Relaxed structures: amorphous SiO2/HfO2 with an oxide layer of 75% Ra and 25% Po

Each slab has the added oxide between SiO2 below and HfO2 above. Learned potentials melted, quenched and relaxed it. DFT then relaxed only its middle, for up to 12 steps.

A slab (Hf24O106Po2Ra6Si24), relaxed in r2SCAN:
162
Lattice="10.5 0 0 0 10.5 0 0 0 30" pbc="T T F"
O 0.985 2.749 5.196
O 1.237 5.369 5.323
O 4.037 5.784 5.394
O 2.299 7.861 5.548
O 2.121 0.061 5.57
O 10.129 0.573 5.571
O 9.185 4.072 5.779
Si 1.067 1.28 5.905
Si 0.334 4.105 5.893
O 6.572 4.59 5.882
Si 2.515 6.272 5.871
O 6.233 7.219 5.942
O 8.583 8.67 5.875
O 7.373 2.01 5.958
Si 5.492 5.781 6.208
Si 7.741 3.559 6.41
Si 1.964 9.177 6.445
O 6.373 9.893 6.415
Si 9.562 9.841 6.483
Si 7.108 8.425 6.574
Si 7.122 0.737 6.973
O 0.416 9.106 6.995
O 8.574 0.166 7.5
O 1.441 1.63 7.474
O 0.587 4.054 7.494
O 2.531 6.176 7.488
O 5.068 5.57 7.768
O 2.905 9.26 7.771
O 3.155 3.699 8.039
O 7.752 3.458 8.065
O 7.347 8.009 8.134
O 6.284 1.317 8.23
Si 1.657 3.068 8.21
Si 3.575 5.255 8.323
Si 6.958 2.502 9.108
O 3.688 0.947 9.212
Si 2.964 9.974 9.262
O 5.578 3.082 9.73
O 1.067 3.169 9.718
Si 7.38 8.192 9.731
O 3.569 5.42 9.934
O 1.478 10.134 9.891
O 0.116 5.745 10.088
O 7.782 9.702 10.117
O 7.993 1.866 10.162
Si 4.46 1.963 10.237
O 8.39 7.09 10.33
O 3.748 9.056 10.331
O 5.967 7.816 10.383
Si 0.573 4.332 10.721
O 3.331 2.887 10.902
Si 8.291 0.485 10.972
Si 9.819 6.832 11.019
O 0.097 8.223 11.064
O 9.872 0.318 11.218
Si 0.595 9.752 11.197
O 5.239 1.097 11.309
Si 3.393 4.476 11.258
Si 4.792 8.385 11.359
O 9.865 3.746 11.629
O 1.836 4.693 11.744
O 4.272 7.168 12.254
O 7.527 0.531 12.396
O 4.528 4.484 12.402
O 9.587 6.163 12.493
O 5.456 9.393 12.473
Si 5.903 0.472 12.645
O 1.372 9.855 12.59
Si 9.226 4.595 12.925
Po 5.959 5.845 12.888
O 7.659 4.409 13.121
Po 1.229 2.655 13.488
O 2.766 1.075 13.882
O 5.482 1.081 14.021
Si 1.584 10.436 14.113
O 10.122 4.002 14.166
O 0.331 1.026 14.447
O 5.449 6.098 14.718
O 2.431 3.479 14.794
O 1.865 9.372 15.225
Hf 4.189 2.235 15.321
Ra 4.554 8.74 15.286
O 5.763 3.388 15.503
Ra 8.2 2.11 16.161
O 4.175 0.732 16.503
Hf 5.317 4.988 16.716
O 6.947 10.359 16.721
O 3.803 6.453 16.828
Ra 1.26 4.711 16.981
O 3.671 3.369 17.093
O 7.018 5.639 17.098
Ra 1.841 0.141 17.719
O 0.293 2.389 17.689
O 4.604 8.917 17.96
Hf 5.613 0.208 18.098
Ra 7.616 7.909 18.31
O 6.051 2.359 18.412
Hf 3.773 7.135 18.686
O 4.844 5.002 18.861
Hf 4.001 3.013 19.092
O 9.637 6.343 19.198
O 2.252 8.489 19.211
O 3.952 1.029 19.335
O 8.917 1.282 19.287
O 2.026 5.972 19.333
O 8.934 3.784 19.412
O 2.045 3.27 19.527
Hf 0.067 2.611 19.683
O 6.756 10.188 19.673
O 5.45 7.266 19.782
Hf 7.379 2.521 19.87
Hf 0.569 7.538 19.856
O 9.812 9.084 19.91
Hf 8.921 0.076 20.895
O 7.048 4.186 20.894
Hf 8.986 5.286 20.883
Hf 5.531 5.571 20.904
O 4.048 3.885 21.007
Hf 2.212 4.855 21.037
Ra 4.39 9.442 21.036
O 0.259 4.138 21.123
O 0.061 1.23 21.254
O 7.408 6.583 21.432
O 7.431 1.422 21.511
O 3.665 6.465 21.459
O 0.319 6.656 21.534
O 2.037 0.101 23.101
O 5.546 0.104 23.099
O 9.047 0.104 23.095
O 2.035 5.353 23.103
O 5.544 5.358 23.099
O 9.041 5.357 23.105
O 2.039 2.625 23.301
O 5.542 2.629 23.291
O 9.04 2.631 23.293
O 2.05 7.878 23.298
O 5.549 7.881 23.29
O 9.052 7.879 23.298
Hf 0.288 1.511 23.584
Hf 3.792 1.513 23.586
Hf 7.294 1.513 23.58
Hf 0.298 6.762 23.591
Hf 3.798 6.764 23.585
Hf 7.298 6.764 23.585
Hf 2.04 4.096 24.686
Hf 5.543 4.098 24.68
Hf 9.041 4.097 24.686
Hf 2.05 9.347 24.686
Hf 5.551 9.346 24.681
Hf 9.051 9.35 24.682
O 7.303 0.138 25.05
O 0.293 0.136 25.056
O 3.795 0.138 25.055
O 0.286 2.945 25.113
O 3.794 2.949 25.111
O 7.29 2.947 25.109
O 0.292 5.386 25.063
O 3.791 5.388 25.052
O 7.289 5.39 25.058
O 0.303 8.194 25.118
O 3.805 8.197 25.113
O 7.298 8.197 25.111

A slab (Hf24O106Po2Ra6Si24), relaxed in r2SCAN:
162
Lattice="10.5 0 0 0 10.5 0 0 0 30" pbc="T T F"
O 5.09 1.649 5.434
O 2.459 2.173 5.45
O 3.092 10.142 5.417
O 7.808 2.2 5.699
O 2.63 7.328 5.724
Si 3.602 1.123 5.92
O 10.441 2.784 6.014
O 6.095 4.151 5.961
O 2.141 4.635 6.108
O 9.418 0.23 6.178
Si 6.279 2.517 6.151
O 0.182 6.115 6.17
Si 1.507 3.139 6.347
Si 3.26 8.761 6.267
Si 9.194 1.832 6.476
Si 1.749 6.162 6.5
O 4.846 8.746 6.491
O 8.343 5.433 6.607
O 9.32 8.074 6.734
O 6.265 6.781 6.907
Si 6.777 5.261 6.951
O 7.219 9.412 7.029
Si 9.443 6.507 7.106
Si 8.832 9.543 7.13
Si 6.088 8.315 7.397
O 3.617 1.126 7.551
O 6.202 2.205 7.75
O 2.619 8.9 7.745
O 1.699 2.822 7.941
O 8.988 1.961 8.101
O 1.749 6.509 8.107
O 6.53 4.688 8.451
Si 3.077 2.262 8.578
O 9.324 9.931 8.629
O 4.138 3.494 8.678
O 9.465 6.393 8.737
Si 5.746 3.326 8.828
Si 2.61 7.685 8.819
O 5.972 8.357 9.03
O 3.969 6.852 9.133
Si 9.307 0.914 9.272
O 0.104 1.376 10.068
O 2.696 1.735 10.062
Si 4.94 7.828 10.126
O 7.972 0.897 10.165
Si 9.374 5.753 10.226
O 1.843 8.056 10.181
O 6.197 3.119 10.379
O 8.76 4.203 10.406
O 0.368 5.922 10.836
O 4.462 9.24 10.779
Si 1.38 1.51 11.091
O 8.362 6.63 11.131
Si 7.505 3.592 11.285
O 5.314 6.872 11.38
Si 1.159 7.24 11.444
Si 7.88 0.727 11.751
Ra 3.482 4.272 11.822
O 1.327 0.078 11.884
O 1.342 2.702 12.141
O 0.11 8.273 12.145
Si 4.95 10.066 12.135
O 6.569 10.391 12.115
O 7.866 2.308 12.25
O 6.988 4.748 12.303
O 2.267 6.681 12.442
O 9.163 10.494 12.371
O 4.123 0.828 12.517
Si 7.991 6.052 12.624
Si 0.129 9.816 12.7
Si 5.471 7.267 12.978
O 7.083 7.255 13.286
O 4.921 8.793 13.251
O 9.191 5.62 13.537
O 4.806 6.246 13.993
O 2.719 4.545 14.326
O 0.334 9.876 14.271
Ra 0.145 3.672 14.657
Ra 2.762 0.547 14.764
Po 2.51 6.443 14.858
O 5.538 0.916 15.365
Po 7.472 0.881 15.4
Ra 9.373 7.713 15.387
O 0.759 5.995 15.683
Ra 5.041 3.935 16.01
Ra 5.382 8.205 16.149
O 2.55 2.568 16.447
O 7.685 2.498 16.547
O 7.444 6.196 16.54
O 7.703 9.713 16.52
O 3.436 6.105 16.774
O 3.129 9.4 16.803
O 9.12 7.879 18.243
O 1.089 0.752 18.301
Hf 2.224 2.546 18.328
O 1.089 4.346 18.326
O 8.952 0.848 18.437
O 8.912 4.238 18.367
O 6.383 4.322 18.4
Hf 7.822 6.036 18.4
O 6.451 0.732 18.459
O 1.53 7.774 18.517
O 6.533 7.882 18.482
Hf 2.417 5.885 18.554
Hf 2.458 9.728 18.567
Hf 7.758 2.546 18.686
Hf 7.907 9.575 18.681
O 3.616 3.973 18.866
O 3.561 1.153 19.018
O 4.071 6.297 19.672
O 4.121 9.299 19.67
Hf 5.213 0.648 19.949
Hf 10.294 4.311 19.937
Hf 10.457 7.794 19.891
Hf 10.357 0.829 19.96
Hf 5.205 4.455 19.959
O 9.296 6.105 20.05
Hf 5.351 7.785 20.052
O 9.114 2.566 20.246
O 9.28 9.522 20.177
O 6.207 2.561 20.335
O 1.197 2.547 20.352
O 1.309 5.979 20.401
O 6.534 6.026 20.42
O 1.278 9.607 20.415
O 6.575 9.554 20.456
O 0.094 0.805 22.073
O 5.343 0.8 22.085
O 0.089 4.3 22.074
O 5.339 4.295 22.087
O 0.091 7.802 22.075
O 5.34 7.791 22.087
O 2.623 0.799 22.269
O 7.871 0.798 22.279
O 2.619 4.304 22.271
O 7.866 4.295 22.287
O 2.62 7.802 22.271
O 7.869 7.797 22.282
Hf 6.754 2.545 22.574
Hf 1.505 2.551 22.552
Hf 6.754 6.046 22.573
Hf 1.504 6.052 22.555
Hf 6.758 9.547 22.569
Hf 1.506 9.552 22.555
Hf 4.089 0.798 23.666
Hf 9.346 0.798 23.664
Hf 4.088 4.299 23.668
Hf 9.346 4.296 23.666
Hf 4.088 7.798 23.668
Hf 9.344 7.798 23.665
O 5.384 2.545 24.046
O 0.142 2.551 24.031
O 0.14 6.049 24.032
O 5.385 6.043 24.046
O 5.384 9.547 24.036
O 0.14 9.553 24.03
O 8.199 2.545 24.099
O 2.942 2.55 24.082
O 8.2 6.049 24.095
O 2.942 6.052 24.087
O 2.941 9.55 24.09
O 8.198 9.549 24.095

A slab (Hf24O106Po2Ra6Si24), relaxed in r2SCAN:
162
Lattice="10.5 0 0 0 10.5 0 0 0 30" pbc="T T F"
O 4.387 8.602 5.316
O 2.157 7.042 5.456
O 7.006 9.18 5.481
O 1.742 9.541 5.534
O 4.971 0.527 5.726
O 9.665 8.575 5.743
Si 2.89 8.423 5.891
Si 5.517 9.542 6.032
O 10.315 5.756 6.135
O 5.868 2.868 6.17
O 2.182 4.626 6.195
O 7.888 6.806 6.239
O 10.125 0.453 6.263
O 8.047 4.34 6.34
Si 8.16 8.385 6.314
Si 1.388 6 6.433
Si 0.329 9.527 6.353
O 3.144 2.26 6.478
Si 4.702 1.822 6.637
O 0.4 2.81 6.654
Si 8.85 5.644 6.804
Si 1.938 3.24 6.958
Si 7.188 3.207 7.062
Si 9.874 1.693 7.235
O 8.286 2.009 7.217
O 3.113 8.473 7.508
O 5.635 9.435 7.646
O 8.072 8.752 7.909
O 0.643 9.047 7.891
O 1.496 6.551 7.964
O 4.987 1.571 8.229
O 8.966 5.626 8.427
Si 1.843 8.073 8.432
O 1.97 3.516 8.543
O 6.578 3.609 8.532
O 10.328 1.296 8.72
Si 6.776 9.222 8.772
Si 5.465 2.717 9.324
O 7.149 0.121 9.466
O 4.227 3.627 9.815
Si 2.681 4.079 9.91
Si 9.345 5.65 9.966
O 2.101 8.218 9.964
O 6.381 8.226 10.037
O 0.155 4.698 10.137
Si 0.103 0.803 10.246
O 2.712 5.655 10.324
O 9.564 7.249 10.316
O 9.83 9.926 10.601
O 1.634 0.544 10.746
O 6.069 2.082 10.697
Si 6.544 0.543 10.919
Si 2.647 7.118 11.003
O 10.066 2.115 11.091
O 8.397 4.957 11.071
O 5.113 10.188 11.103
O 1.932 3.349 11.192
Si 0.299 3.555 11.307
O 4.153 7.557 11.331
Si 5.366 8.589 11.313
Po 9.103 8.462 11.848
O 7.581 0.173 12.072
O 1.647 7.412 12.225
O 7.707 6.711 12.506
Po 2.558 0.993 12.598
O 10.203 4.09 12.694
Si 8.805 5.217 12.683
O 5.973 8.479 12.799
O 9.976 6.457 12.981
O 2.887 9.837 13.54
Si 0.978 6.817 13.592
Si 6.764 7.351 13.686
O 1.046 1.527 13.776
O 8.003 4.441 13.812
Ra 8.65 1.854 13.964
O 2.054 5.857 14.217
O 5.81 6.362 14.441
O 0.571 8.039 14.639
O 7.789 8.171 14.65
Ra 3.821 7.894 15.147
Ra 1.331 3.859 15.658
O 7.312 0.414 15.95
O 10.282 5.932 16.039
Ra 7.707 5.462 16.245
Si 0.293 7.421 16.204
Ra 0.919 0.209 16.473
Hf 7.601 9.129 16.476
O 9.588 2.562 16.64
O 1.749 7.775 16.873
O 5.97 8.102 16.852
O 9.56 8.328 16.886
O 2.673 1.917 17.209
Ra 5.846 2.219 17.714
O 7.753 4.05 18.519
O 4.069 6.593 18.547
Hf 9.427 2.846 18.596
O 0.732 4.011 18.604
O 7.6 9.269 18.623
O 3.941 3.796 18.739
O 7.654 6.747 18.691
O 3.993 9.132 18.676
O 0.47 6.695 18.826
O 0.691 9.213 18.807
Hf 5.738 7.768 18.889
Hf 2.266 2.667 18.994
Hf 2.325 7.711 18.957
O 0.417 1.458 19.084
Hf 9.344 7.851 19.184
O 8.258 1.387 19.29
O 5.663 0.911 19.875
O 2.611 1.041 20.198
Hf 4.15 5.107 20.216
Hf 7.545 5.148 20.236
Hf 0.566 5.237 20.295
O 5.826 6.332 20.336
Hf 4.133 10.259 20.315
Hf 0.787 10.432 20.305
Hf 7.434 10.465 20.256
O 2.376 6.307 20.422
O 9.403 3.837 20.643
O 9.283 6.43 20.622
O 2.343 9.015 20.741
O 5.846 8.975 20.689
O 9.348 9.344 20.678
O 2.275 3.817 20.782
O 5.894 3.896 20.767
O 0.599 4.987 22.393
O 4.099 4.988 22.395
O 7.601 4.984 22.394
O 0.607 10.238 22.389
O 4.106 10.233 22.39
O 7.601 10.236 22.392
O 0.6 2.462 22.587
O 4.103 2.459 22.581
O 7.598 2.459 22.585
O 0.597 7.71 22.588
O 4.1 7.708 22.591
O 7.604 7.706 22.582
Hf 2.351 3.577 22.873
Hf 5.849 3.579 22.875
Hf 9.348 3.577 22.876
Hf 2.349 8.824 22.873
Hf 5.853 8.825 22.874
Hf 9.35 8.826 22.873
Hf 0.602 0.989 23.974
Hf 4.103 0.989 23.972
Hf 7.599 0.991 23.976
Hf 0.595 6.239 23.979
Hf 4.097 6.238 23.98
Hf 7.601 6.24 23.977
O 2.348 4.943 24.349
O 9.348 4.947 24.349
O 2.355 10.193 24.345
O 5.854 10.196 24.347
O 9.354 10.2 24.341
O 2.354 2.135 24.397
O 5.848 2.14 24.403
O 9.348 2.139 24.403
O 5.847 4.947 24.35
O 2.344 7.385 24.403
O 5.853 7.388 24.401
O 9.346 7.391 24.408

A slab (Hf24O106Po2Ra6Si24), relaxed in r2SCAN:
162
Lattice="10.5 0 0 0 10.5 0 0 0 30" pbc="T T F"
O 1.002 2.716 5.315
O 2.278 7.878 5.337
O 2.104 0.169 5.378
O 9.487 4.816 5.433
O 1.642 5.239 5.444
O 3.65 2.209 5.581
O 10.461 9.365 5.64
Si 2.14 1.703 5.93
Si 0.465 4.179 5.858
Si 1.547 9.244 5.919
O 4.192 6.049 6.023
Si 2.596 6.413 6.042
O 9.032 7.354 6.023
O 7.857 9.764 5.986
O 6.905 5.936 6.081
O 5.622 3.816 6.18
Si 8.516 5.862 6.294
O 6.033 1.217 6.352
Si 4.952 2.414 6.528
Si 9.152 8.893 6.452
Si 5.515 5.344 6.695
Si 6.982 0.121 7.054
O 0.287 3.91 7.448
O 1.738 9.137 7.523
O 2.01 1.713 7.566
O 2.138 6.531 7.597
O 8.753 5.523 7.858
O 6.092 9.52 7.884
O 8.085 0.843 8.038
O 4.447 2.524 8.079
O 9.304 9.105 8.087
O 5.449 5.414 8.331
O 3.814 0.083 8.446
Si 2.284 7.912 8.419
Si 9.769 4.477 8.548
Si 3.244 1.565 8.608
O 3.886 8.082 8.668
Si 4.805 9.402 8.855
O 8.782 3.274 9.028
Si 8.961 10.385 9.013
O 1.447 7.785 9.749
O 10.147 0.672 9.829
Si 6.051 5.608 9.851
O 7.243 6.671 9.949
O 10.393 5.087 9.954
O 2.654 1.772 10.1
O 7.996 9.824 10.212
Si 7.961 3.226 10.423
O 6.665 4.175 10.374
O 5.191 9.412 10.429
O 7.463 1.748 10.796
O 4.856 6.224 10.807
O 3.894 3.801 10.943
O 4.944 1.365 11.204
Si 1.016 8.305 11.21
Si 3.63 2.281 11.316
Po 2.987 5.584 11.333
Si 0.106 0.592 11.419
O 9.977 7.964 11.357
Si 7.827 0.36 11.47
O 1.2 9.898 11.46
O 9.109 3.465 11.563
Si 9.991 4.838 11.56
Si 5.115 10.346 11.748
Po 7.999 7.602 11.763
O 0.742 1.816 12.235
O 8.827 5.782 12.245
O 2.115 7.64 12.177
O 9.225 0.286 12.266
O 0.844 4.91 12.432
O 6.634 10.32 12.418
O 3.158 2.136 12.851
O 4.067 9.994 12.858
O 3.448 5.239 13.287
O 6.152 5.523 13.468
Si 1.717 1.751 13.57
O 4.501 7.62 13.759
O 7.973 7.671 13.779
Hf 2.765 8.803 13.87
Si 4.739 6.06 14.027
O 1.77 0.265 14.219
O 1.517 2.969 14.619
Hf 7.881 5.785 14.608
Hf 1.17 5.1 14.71
O 1.775 7.1 14.738
O 9.752 5.087 15.002
Ra 4.654 2.901 15.35
O 4.505 5.63 15.586
O 3.31 8.93 15.726
O 6.992 4.408 15.803
Ra 6.018 9.281 15.766
O 7.332 7.021 16.089
O 1.887 5.23 16.549
Hf 2.849 7.09 16.609
O 4.73 0.884 17.011
Ra 2.027 0.177 17.209
Hf 6.325 5.785 17.197
Ra 8.974 3.098 17.396
O 4.776 7.368 17.398
O 1.843 7.928 18.017
O 7.974 5.409 18.236
O 0.716 2.133 18.442
O 6.696 2.109 18.71
O 6.442 9.405 18.83
Hf 5.118 0.825 19.023
Ra 0.212 5.898 19.241
O 5.691 5.883 19.159
O 3.779 9.688 19.295
Hf 5.013 7.954 19.373
O 3.493 1.996 19.499
O 8.706 3.859 20.132
O 8.587 7.402 20.078
O 8.712 0.45 20.204
Hf 1.583 2.081 20.168
Hf 7.44 5.562 20.271
Hf 7.757 9.194 20.445
Hf 7.654 2.164 20.5
Ra 3.737 4.701 20.541
O 3.518 7.361 20.482
Hf 2.216 8.887 20.547
O 1.238 0.224 20.825
O 6.15 0.541 20.902
O 1.137 3.855 20.882
O 6.247 7.609 20.946
O 6.273 3.921 20.973
O 0.852 7.608 20.95
O 2.281 2.174 22.575
O 7.528 2.17 22.563
O 2.284 5.671 22.582
O 7.531 5.677 22.566
O 2.281 9.167 22.575
O 7.529 9.168 22.57
O 5.001 2.162 22.763
O 10.256 2.172 22.765
O 5.006 5.665 22.772
O 10.257 5.669 22.769
O 5.005 9.163 22.769
O 10.256 9.17 22.763
Hf 6.117 3.914 23.047
Hf 0.872 0.419 23.055
Hf 6.119 0.415 23.052
Hf 0.874 3.92 23.064
Hf 0.875 7.42 23.06
Hf 6.123 7.415 23.057
Hf 8.784 2.169 24.149
Hf 3.537 2.162 24.16
Hf 3.54 5.662 24.165
Hf 8.784 5.669 24.152
Hf 3.537 9.161 24.16
Hf 8.787 9.169 24.152
O 2.245 0.419 24.526
O 7.493 0.425 24.521
O 2.245 3.914 24.538
O 7.492 3.921 24.515
O 2.245 7.421 24.537
O 7.494 7.42 24.531
O 4.688 0.412 24.585
O 9.934 0.419 24.578
O 4.688 3.909 24.582
O 9.932 3.918 24.584
O 4.688 7.411 24.587
O 9.934 7.421 24.578

A slab (Hf24O106Po2Ra6Si24), relaxed in r2SCAN:
162
Lattice="10.5 0 0 0 10.5 0 0 0 30" pbc="T T F"
O 3.56 4.599 5.189
O 1.228 3.155 5.392
O 6.222 5.467 5.443
O 5.62 2.829 5.516
O 1.014 5.761 5.542
O 0.452 0.403 5.787
Si 5.069 4.354 5.836
Si 2.032 4.522 5.841
O 6.392 0.08 5.9
O 8.871 6.285 5.857
O 6.923 8.059 5.965
O 0.21 8.219 6.047
Si 7.275 6.494 6.198
Si 10.4 6.647 6.343
Si 0.953 1.858 6.353
Si 6.131 1.59 6.468
Si 10.399 9.663 6.72
Si 7.186 9.444 6.779
O 8.786 9.761 6.89
O 2.431 1.623 6.963
O 7.603 1.926 7.027
O 10.278 2.245 7.407
O 4.848 4.446 7.443
O 2.263 4.556 7.453
O 5.017 1.381 7.621
O 8.531 4.134 7.782
O 7.056 6.276 7.79
Si 8.781 2.547 7.914
O 0.083 6.417 7.954
Si 3.51 1.493 8.155
O 0.661 9.747 8.165
O 6.623 9.384 8.314
Si 3.548 4.322 8.412
Si 7.683 5.137 8.721
O 3.064 0.186 8.964
O 3.448 2.837 9.059
Si 1.527 10.278 9.423
O 8.768 2.125 9.49
Si 10.247 6.265 9.52
O 6.578 4.534 9.739
O 8.722 5.831 9.733
O 3.601 5.088 9.82
Si 7.157 9.646 9.822
O 8.707 10.106 9.964
O 0.539 0.899 10.071
O 0.685 5.121 10.184
Si 9.442 0.985 10.456
O 10.328 7.589 10.465
O 6.989 8.166 10.456
O 6.247 0.194 10.648
O 1.938 9.241 10.6
Si 3.531 4.192 11.232
Si 6.517 4.593 11.384
O 2.826 2.759 11.492
O 5.02 4.099 11.807
Si 0.942 4.941 11.777
O 6.495 6.137 11.998
Si 7.036 7.639 11.965
O 9.322 1.118 12.061
O 7.677 3.78 12.069
O 2.539 5.24 12.065
Si 10.099 7.581 12.083
Po 4.846 10.115 12.109
Si 1.848 9.54 12.195
O 0.602 3.468 12.303
O 2.004 0.64 12.454
O 0.164 6.127 12.59
O 8.556 7.708 12.551
O 0.453 8.827 12.684
Si 1.786 2.319 12.795
O 6.112 8.637 12.897
O 3.045 8.85 13.034
O 5.138 0.946 13.483
Si 9.484 1.181 13.716
O 0.538 1.759 14.016
O 2.716 3.001 14.02
Po 8.229 4.245 14.204
O 8.414 2.227 14.378
Ra 2.929 6.288 14.541
O 9.268 10.339 14.543
O 6.202 3.683 14.835
Hf 4.633 2.232 15.057
O 10.141 4.199 15.201
O 10.017 7.213 15.348
Ra 1.191 9.582 15.489
Ra 7.632 8.327 15.724
Hf 1.301 3.036 15.768
O 5.045 6.523 15.92
O 2.863 1.575 16.098
O 7.91 5.299 16.132
O 5.359 0.967 16.343
O 1.673 4.86 16.489
Hf 5.924 4.969 16.578
O 4.487 3.52 16.743
Hf 10.278 5.846 16.654
O 0.264 2.054 17.053
Ra 8.088 1.432 17.351
O 1.073 7.306 17.525
O 0.36 9.98 17.753
Hf 4.047 1.59 17.893
O 8.386 9.051 18.253
O 9.302 6.471 18.374
O 6.103 5.583 18.476
Hf 0.915 1.102 18.724
O 2.461 2.622 18.745
Hf 10.254 8.342 18.701
O 2.946 0.077 18.773
O 5.726 1.932 18.913
O 8.864 3.845 18.862
Ra 3.316 6.278 18.931
O 9.631 1.301 19.514
Hf 7.821 5.523 19.482
O 1.069 8.752 20.19
O 4.084 8.457 20.344
Ra 6.727 9.214 20.505
Hf 9.168 2.876 20.598
O 4.142 4.014 20.646
Hf 5.789 2.748 20.744
Hf 2.713 9.771 20.67
O 1.411 1.089 20.85
Hf 2.408 2.938 20.77
O 0.599 3.725 20.76
O 7.352 4.012 20.818
O 7.755 6.691 21.038
O 4.141 1.271 21.187
O 7.55 1.462 21.186
O 2.448 2.612 22.805
O 5.95 2.616 22.802
O 9.442 2.619 22.806
O 2.464 7.862 22.798
O 5.957 7.865 22.798
O 9.45 7.866 22.805
O 2.453 0.086 22.994
O 5.957 0.09 22.993
O 9.455 0.089 22.996
O 2.456 5.334 22.997
O 5.956 5.337 23
O 9.456 5.34 23.008
Hf 0.704 1.202 23.287
Hf 4.204 1.204 23.282
Hf 7.704 1.208 23.285
Hf 0.708 6.45 23.288
Hf 4.208 6.453 23.284
Hf 7.704 6.456 23.29
Hf 2.454 3.866 24.39
Hf 5.953 3.866 24.39
Hf 9.452 3.867 24.395
Hf 2.458 9.115 24.383
Hf 5.957 9.118 24.382
Hf 9.455 9.119 24.388
O 0.698 2.57 24.761
O 4.203 2.572 24.757
O 7.697 2.574 24.763
O 0.708 5.012 24.82
O 4.202 5.016 24.816
O 7.703 5.017 24.82
O 0.713 7.821 24.754
O 4.212 7.823 24.756
O 7.702 7.825 24.762
O 0.706 10.261 24.813
O 4.205 10.265 24.808
O 7.707 10.268 24.81

A slab (Hf24O106Po2Ra6Si24), relaxed in r2SCAN:
162
Lattice="10.5 0 0 0 10.5 0 0 0 30" pbc="T T F"
O 8.038 7.598 5.347
O 1.297 8.131 5.432
O 9.515 9.741 5.37
O 1.614 5.299 5.55
O 1.598 0.231 5.597
O 8.597 4.931 5.732
O 2.584 2.646 5.846
O 6.602 9.758 5.826
Si 0.568 9.525 5.93
Si 8.099 9.102 5.977
O 4.185 0.449 6.308
O 0.085 3.268 6.344
Si 8.619 6.443 6.311
Si 1.216 6.733 6.273
Si 2.69 1.112 6.429
Si 1.607 3.85 6.354
O 10.165 6.702 6.712
Si 9.147 3.828 6.808
O 7.977 2.748 6.974
Si 5.559 10.349 6.966
O 2.138 6.81 7.608
O 8.351 9.051 7.589
O 0.426 9.484 7.556
O 6.371 1.012 7.713
O 7.773 6.522 7.684
O 2.039 4.202 7.873
O 2.243 1.185 7.999
O 9.152 0.88 8.174
Si 7.746 1.691 8.169
O 5.19 9.317 8.197
O 9.245 4.48 8.316
Si 9.56 9.828 8.344
Si 2.451 5.575 8.621
O 6.657 4.666 8.943
Si 8.066 5.465 8.864
O 4.051 5.562 8.866
O 4.354 3.03 9.053
Si 3.114 1.93 9.236
Si 5.128 4.451 9.418
O 7.484 2.205 9.682
Si 5.026 9.957 9.725
O 9.819 9.298 9.841
O 3.92 0.659 9.862
O 1.594 5.251 9.994
O 8.354 6.247 10.215
O 1.995 2.554 10.26
O 6.449 10.418 10.336
O 1.786 8.5 10.632
O 4.437 8.843 10.729
Si 7.22 1.231 10.97
Si 1.659 3.988 11.045
O 5.312 4.721 11.032
O 3.429 6.541 11.144
Si 0.247 8.829 11.097
Si 3.164 8.095 11.351
O 8.62 0.896 11.655
Si 8.595 6.771 11.721
O 10.058 7.479 11.725
Si 4.09 5.289 11.903
O 6.207 1.906 12.048
O 3.022 4.095 11.98
O 0.525 3.968 12.162
O 0.397 9.931 12.246
O 7.503 7.776 12.359
O 8.522 5.423 12.625
O 3.212 8.311 12.987
Ra 2.607 1.171 13.212
O 4.418 5.913 13.371
Po 9.117 10.4 13.478
Si 6.36 2.07 13.68
O 6.77 3.672 13.943
Si 7.905 4.83 13.992
O 1.838 6.247 13.978
Si 3.237 7.003 14.032
Po 6.175 7.727 14.1
Hf 0.695 4.581 14.182
O 7.652 1.251 14.266
O 0.056 0.932 14.406
O 5.047 1.602 14.442
O 1.864 3.187 14.678
O 9.209 4.342 14.803
O 7.096 6.06 14.774
O 4.186 7.412 15.294
O 6.782 8.704 15.707
O 9.148 9.767 15.659
O 2.338 0.861 15.927
O 1.384 8.452 15.867
O 1.024 4.999 16.236
Hf 0.628 10.296 16.21
Ra 8.435 2.356 16.726
Hf 1.984 2.853 16.753
Ra 4.662 0.246 16.893
Hf 0.762 6.883 16.9
Ra 5.318 5.259 16.998
O 3.864 2.975 17.2
O 9.373 7.135 17.226
Hf 8.259 8.837 17.207
O 0.325 1.585 17.356
O 10.223 9.615 17.952
O 7.341 10.465 18.107
O 6.84 7.536 18.405
O 6.995 3.764 18.485
O 1.646 3.638 18.623
O 1.609 7.039 18.627
O 2.237 0.156 18.859
Hf 0.226 0.733 19.283
O 4.345 5.998 19.481
O 9.567 2.486 19.559
O 4.989 0.526 19.802
Ra 4.298 3.273 20.044
Hf 7.195 0.17 20.127
Hf 5.945 7.167 20.076
O 9.18 10.359 20.131
Hf 0.627 3.726 20.238
Hf 7.951 3.783 20.189
O 9.557 4.968 20.185
Hf 2.722 6.994 20.25
O 4.242 8.428 20.216
Ra 9.637 7.607 20.267
Hf 3.287 10.199 20.419
O 1.417 1.828 20.829
O 6.775 5.426 20.845
O 6.976 2.038 20.867
O 1.72 5.365 20.923
O 1.72 8.768 20.888
O 6.864 8.832 20.885
O 2.967 0.117 22.526
O 8.218 0.116 22.531
O 2.965 3.616 22.529
O 8.217 3.616 22.532
O 2.967 7.116 22.525
O 8.219 7.115 22.531
O 0.439 0.116 22.719
O 5.689 0.117 22.723
O 0.437 3.617 22.723
O 5.687 3.614 22.723
O 0.438 7.117 22.722
O 5.691 7.115 22.722
Hf 1.553 1.868 23.01
Hf 6.805 1.867 23.015
Hf 1.553 5.368 23.009
Hf 6.804 5.364 23.013
Hf 1.554 8.866 23.008
Hf 6.805 8.866 23.012
Hf 4.217 0.115 24.112
Hf 9.47 0.115 24.114
Hf 4.216 3.614 24.113
Hf 9.467 3.615 24.117
Hf 4.218 7.115 24.11
Hf 9.468 7.116 24.115
O 0.115 1.864 24.537
O 2.922 1.868 24.485
O 5.364 1.865 24.54
O 8.174 1.868 24.49
O 0.115 5.366 24.538
O 2.921 5.371 24.484
O 5.362 5.364 24.535
O 8.172 5.367 24.489
O 0.116 8.866 24.535
O 2.923 8.869 24.482
O 5.364 8.864 24.535
O 8.173 8.869 24.488
